Relaxed point defects in Zr5Pt2In4 (Pnma)

Each is one defect in a periodic cell, named by the atoms that it adds and removes. Nearby atoms may have rearranged, and its site needn't be the most stable one. Unless it was free, the lattice is the bulk crystal's, which may come from another functional.

One Zr vacancy (In32Pt16Zr39), relaxed in r2SCAN:
87
Lattice="0 7.0152 -7.5514 0 0 -15.1028 -17.3599 14.0303 -15.1028" pbc="T T T"
Zr -16.17 19.314 -35.066
In -16.188 17.64 -32.435
In -14.848 14.049 -29.738
In -14.848 17.519 -29.738
In -9.865 14.17 -28.676
Zr -12.737 15.784 -28.241
Zr -16.17 19.27 -27.515
Zr -15.869 15.784 -27.401
Pt -14.008 13.763 -26.772
Pt -14.008 17.805 -26.772
Zr -8.799 12.274 -26.414
In -11.27 10.474 -25.944
In -11.287 14.088 -25.938
In -16.2 13.897 -24.909
In -16.2 17.671 -24.909
Zr -13.685 15.784 -24.744
Zr -13.397 12.254 -24.426
Zr -4.954 8.769 -24.288
In -7.494 10.643 -24.183
Zr -9.88 8.769 -23.738
Zr -10.185 12.266 -23.629
Pt -12.061 10.254 -23.015
Pt -12.051 14.298 -23.02
Zr -17.243 15.784 -22.644
Pt -5.314 6.735 -22.29
Pt -5.314 10.803 -22.29
In -14.775 13.974 -22.148
In -14.775 17.594 -22.148
Zr -7.177 8.769 -21.68
Zr -7.49 12.274 -21.578
In -9.865 10.383 -21.125
In -9.859 14.154 -21.138
Zr -12.379 12.26 -21
Zr -4.008 8.769 -20.857
Zr -12.664 15.784 -20.674
Zr -3.642 5.278 -20.548
In -1.139 7.212 -20.488
Zr -15.854 15.784 -19.813
In -6.086 6.939 -19.376
In -6.086 10.599 -19.376
Pt -13.989 13.75 -19.248
Pt -13.989 17.819 -19.248
Zr -8.553 8.769 -18.89
Zr -8.799 12.279 -18.862
Pt -3.356 3.217 -18.527
Pt -3.362 7.275 -18.526
In -11.287 10.465 -18.387
In -11.27 14.079 -18.393
Zr -1.49 5.241 -17.906
In -16.188 13.928 -17.333
Zr -13.654 15.784 -17.265
Zr -4.674 5.265 -17.092
Zr -13.397 12.299 -16.875
Zr -4.991 8.769 -16.761
In -7.505 6.878 -16.627
In -7.505 10.66 -16.627
Zr -9.878 8.769 -16.188
Zr -10.185 12.287 -16.077
In -2.591 3.455 -15.574
In -2.576 7.077 -15.607
Pt -12.051 10.256 -15.469
Pt -12.061 14.299 -15.464
Zr -0.115 5.25 -15.124
Pt -5.306 6.743 -14.742
Pt -5.306 10.795 -14.742
Zr -7.176 8.769 -14.132
Zr -7.49 12.279 -14.027
In -9.859 10.399 -13.587
Zr -12.379 12.293 -13.449
Zr -3.979 8.769 -13.321
Zr -3.642 5.245 -12.997
In -1.139 3.311 -12.937
In -1.156 7.163 -12.827
In -6.073 6.952 -11.827
In -6.073 10.586 -11.827
Zr -8.564 8.769 -11.354
Pt -3.362 3.248 -10.975
Pt -3.356 7.306 -10.975
Zr -1.49 5.282 -10.354
Zr -1.205 1.754 -10.306
Zr -4.674 5.258 -9.541
In -7.494 6.894 -9.08
In -2.576 3.445 -8.055
In -2.591 7.068 -8.023
Zr -0.115 5.273 -7.572
In -1.156 3.359 -5.275
Zr -1.189 1.754 -2.6
